Relaxed surfaces of Rh3Sn2Ge (P-6)

Miller indices refer to the conventional cell with roughly a = 5.5 Å, c = 4.2 Å. A slab's termination, or an adsorbate's site, needn't be the most stable one. Unless it was free, the lattice is the bulk crystal's, which may come from another functional.

A (0001) slab (8 Ge, 24 Rh and 16 Sn atoms), relaxed in r2SCAN with the first 20 atoms held:
48
Lattice="5.5737 0 0 0 9.654 0 0 0 30.7614" pbc="T T F"
Sn 0 0 13.328
Rh 2.599 0.044 13.328
Rh 4.236 2.228 13.328
Rh 1.526 2.554 13.328
Sn 2.787 4.827 13.328
Rh 5.386 4.871 13.328
Rh 1.449 7.055 13.328
Rh 4.313 7.381 13.328
Ge 2.787 1.609 15.381
Sn 0 3.218 15.381
Ge 0 6.436 15.381
Sn 2.787 8.045 15.381
Sn 0 0 17.433
Rh 2.599 0.044 17.433
Rh 4.236 2.228 17.433
Rh 1.526 2.554 17.433
Sn 2.787 4.827 17.433
Rh 5.386 4.871 17.433
Rh 1.449 7.055 17.433
Rh 4.313 7.381 17.433
Sn 2.867 8.087 7.148
Ge 5.552 6.385 7.415
Sn 2.791 4.644 9.026
Sn 0.015 0.136 9.053
Rh 2.659 0.012 9.242
Rh 1.596 6.968 9.197
Rh 5.428 4.837 9.253
Rh 4.429 7.455 9.295
Rh 4.123 2.312 9.366
Rh 1.399 2.428 9.355
Ge 0.037 6.389 11.245
Ge 2.756 1.613 11.254
Sn 5.547 3.215 11.299
Sn 2.782 8.059 11.271
Ge 2.823 1.562 19.516
Sn 5.569 3.232 19.49
Ge 5.543 6.44 19.508
Sn 2.76 8.042 19.462
Rh 1.336 7.139 21.396
Rh 4.186 7.255 21.406
Rh 2.641 0.01 21.508
Rh 1.642 2.628 21.466
Rh 5.446 4.839 21.52
Rh 4.383 2.141 21.565
Sn 2.802 4.963 21.708
Sn 0.004 9.471 21.736
Ge 2.765 1.558 23.347
Sn 0.08 3.26 23.613

A (0001) slab (4 Ge, 12 Rh and 8 Sn atoms), relaxed in r2SCAN with the first 12 atoms held:
24
Lattice="5.5737 0 0 -2.7869 4.827 0 0 0 28.7087" pbc="T T F"
Sn 0 0 11.275
Rh 2.599 0.044 11.275
Rh 4.236 2.228 11.275
Rh 1.526 2.554 11.275
Ge 2.787 1.609 13.328
Sn 0 3.218 13.328
Sn 0 0 15.381
Rh 2.599 0.044 15.381
Rh 4.236 2.228 15.381
Rh 1.526 2.554 15.381
Ge 2.787 1.609 17.433
Sn 0 3.218 17.433
Sn 0 0 6.97
Rh 2.689 0.035 7.277
Rh 4.199 2.312 7.277
Rh 1.472 2.481 7.277
Ge 2.787 1.609 9.145
Sn 0 3.218 9.219
Rh 2.584 0.027 19.49
Rh 4.258 2.225 19.49
Rh 1.518 2.576 19.49
Sn 0 0 19.573
Ge 2.787 1.609 21.419
Sn 0 3.218 21.691

A (11-21) slab (5 Ge, 15 Rh and 10 Sn atoms), relaxed in r2SCAN with the first 9 atoms held:
30
Lattice="6.9224 0 0 0.1908 6.9198 0 0 0 25.7132" pbc="T T F"
Rh 3.792 6.86 10.738
Rh 1.419 1.319 11.626
Sn 4.869 4.737 11.782
Ge 3.652 1.308 12.934
Sn 1.408 3.615 12.934
Rh 6.036 2.308 13.044
Rh 2.474 6.032 12.98
Rh 3.854 3.687 13.932
Sn 0.191 0.186 14.087
Sn 0.319 0.289 7.727
Sn 3.663 5.873 8.185
Rh 4.81 1.363 8.404
Ge 5.996 3.51 8.41
Rh 1.374 4.679 8.497
Sn 2.383 2.273 9.251
Rh 5.991 5.794 9.436
Ge 1.438 5.847 10.643
Sn 5.883 1.235 10.701
Rh 7.011 3.652 10.692
Rh 4.896 1.408 15.314
Ge 6.032 3.632 15.313
Rh 1.407 4.849 15.261
Sn 3.775 5.984 15.253
Sn 2.661 2.621 16.284
Rh 6.062 5.859 16.366
Rh 0.746 0.842 16.576
Rh 3.259 0.306 17.434
Rh 0.379 3.46 17.363
Ge 1.491 5.654 17.681
Sn 5.536 1.495 17.972

A (10-10) slab (3 Ge, 9 Rh and 6 Sn atoms), relaxed in r2SCAN with the first 6 atoms held:
18
Lattice="4.1053 0 0 0 5.5737 0 0 0 27.212" pbc="T T F"
Sn 2.053 0 11.997
Rh 0 4.048 12.661
Rh 0 1.338 12.987
Ge 2.053 2.787 13.606
Sn 0 0 15.215
Rh 0 2.975 15.171
Sn 2.053 2.874 7.272
Rh 0 1.453 8.026
Rh 0 4.238 8.154
Ge 2.053 0.08 8.633
Rh 0 0.185 10.358
Sn 0 2.818 10.371
Sn 2.053 2.809 16.832
Rh 0 1.31 17.509
Rh 0 4.191 17.735
Ge 2.053 0.035 18.607
Rh 0 0.157 19.966
Sn 0 2.829 19.982

A (10-11) slab (10 Ge, 30 Rh and 20 Sn atoms), relaxed in r2SCAN with the first 26 atoms held:
60
Lattice="5.5737 0 0 0 12.6734 0 0 0 29.9763" pbc="T T F"
Rh 1.449 3.34 11.46
Rh 4.236 9.677 11.46
Sn 2.787 5.424 12.382
Sn 0 11.76 12.382
Sn 2.787 1.642 12.903
Rh 5.386 1.676 12.875
Sn 0 7.979 12.903
Rh 2.599 8.013 12.875
Ge 0 4.198 13.425
Ge 2.787 10.535 13.425
Rh 4.313 6.248 14.376
Rh 1.526 12.585 14.376
Rh 1.449 6 14.587
Rh 4.236 12.336 14.587
Sn 0 1.747 15.509
Sn 2.787 8.083 15.509
Sn 2.787 4.302 16.031
Rh 5.386 4.336 16.002
Sn 0 10.639 16.031
Rh 2.599 10.673 16.002
Ge 2.787 0.521 16.552
Ge 0 6.858 16.552
Rh 1.526 2.571 17.503
Rh 4.313 8.908 17.503
Rh 4.236 2.323 17.714
Rh 1.449 8.659 17.714
Ge 0.026 12.284 7.243
Rh 1.372 7.172 8.418
Rh 4.085 7.109 8.49
Rh 4.099 0.87 8.573
Rh 1.46 0.819 8.666
Sn 2.755 3.054 8.982
Sn 5.516 9.135 9.095
Sn 5.54 5.278 9.657
Rh 5.471 11.607 9.729
Rh 2.615 5.411 9.839
Sn 2.815 11.575 9.798
Ge 2.73 7.94 10.285
Ge 5.535 1.642 10.352
Rh 4.285 3.59 11.233
Rh 1.497 9.906 11.267
Sn 5.557 4.413 18.595
Sn 2.773 10.799 18.617
Rh 2.621 0.717 19.201
Sn 2.775 7.002 19.23
Rh 5.396 6.992 19.158
Sn 5.524 0.807 19.529
Ge 2.772 3.216 19.59
Ge 5.553 9.472 19.641
Rh 1.451 5.218 20.638
Rh 4.223 11.44 20.646
Rh 1.311 11.35 20.668
Rh 4.176 5.056 20.775
Sn 5.497 3.001 21.834
Sn 2.752 0.516 21.937
Rh 2.615 3.089 21.995
Sn 5.552 6.991 21.98
Rh 5.478 9.502 22.048
Sn 2.739 9.795 22.232
Ge 2.722 5.369 22.768
